Relaxed surfaces of Cu3Se2 (P-421m)

Miller indices refer to the conventional cell with roughly a = 6.4 Å, c = 4.3 Å. A slab's termination, or an adsorbate's site, needn't be the most stable one. Unless it was free, the lattice is the bulk crystal's, which may come from another functional.

A (001) slab with H added as an adsorbate (12 Cu, 1 H and 8 Se atoms), relaxed in RPBE with the first 10 atoms held:
21
Lattice="6.4902 0 0 0 6.4902 0 0 0 20.8665" pbc="T T F"
Se 1.455 1.79 5.696
Se 5.035 4.7 5.696
Cu 5.624 2.379 6.325
Cu 0.866 4.111 6.325
Cu 0 0 6.859
Cu 3.245 3.245 6.859
Cu 2.206 1.039 7.94
Cu 4.284 5.451 7.94
Se 4.63 1.385 8.239
Se 1.86 5.105 8.239
Cu 0.784 4.029 10.034
Se 1.398 1.743 10.22
Se 4.988 4.643 10.22
Cu 5.419 2.174 10.47
Cu 6.411 0.041 11.548
Cu 3.286 3.166 11.548
Cu 2.381 0.874 12.196
Cu 4.119 5.626 12.196
Se 4.725 1.48 12.808
Se 1.789 5.034 12.87
H 1.976 5.221 14.35

A (001) slab with CO added as an adsorbate (1 C, 12 Cu, 1 O and 8 Se atoms), relaxed in RPBE with the first 10 atoms held:
22
Lattice="6.4902 0 0 0 6.4902 0 0 0 20.8665" pbc="T T F"
Se 1.455 1.79 5.696
Se 5.035 4.7 5.696
Cu 5.624 2.379 6.325
Cu 0.866 4.111 6.325
Cu 0 0 6.859
Cu 3.245 3.245 6.859
Cu 2.206 1.039 7.94
Cu 4.284 5.451 7.94
Se 4.63 1.385 8.239
Se 1.86 5.105 8.239
Se 1.411 1.834 10.128
Se 5.01 4.725 10.265
Cu 5.486 2.292 10.366
Cu 0.953 4.249 10.366
Cu 0.004 0.061 11.472
Cu 3.184 3.242 11.473
Cu 2.553 0.692 11.928
Se 4.71 1.537 12.595
Se 1.709 5.026 12.595
Cu 4.277 5.458 12.622
C 4.89 4.847 14.274
O 5.189 4.549 15.34

A (001) slab (12 Cu and 8 Se atoms), relaxed in RPBE with the first 10 atoms held:
20
Lattice="6.4902 0 0 0 6.4902 0 0 0 20.8665" pbc="T T F"
Se 1.455 1.79 5.696
Se 5.035 4.7 5.696
Cu 5.624 2.379 6.325
Cu 0.866 4.111 6.325
Cu 0 0 6.859
Cu 3.245 3.245 6.859
Cu 2.206 1.039 7.94
Cu 4.284 5.451 7.94
Se 4.63 1.385 8.239
Se 1.86 5.105 8.239
Se 1.386 1.859 10.129
Se 5.103 4.632 10.127
Cu 5.449 2.211 10.427
Cu 1.035 4.286 10.427
Cu -0.001 0 11.509
Cu 3.245 3.246 11.51
Cu 2.381 0.864 12.044
Cu 4.114 5.622 12.049
Se 4.704 1.454 12.67
Se 1.792 5.031 12.67
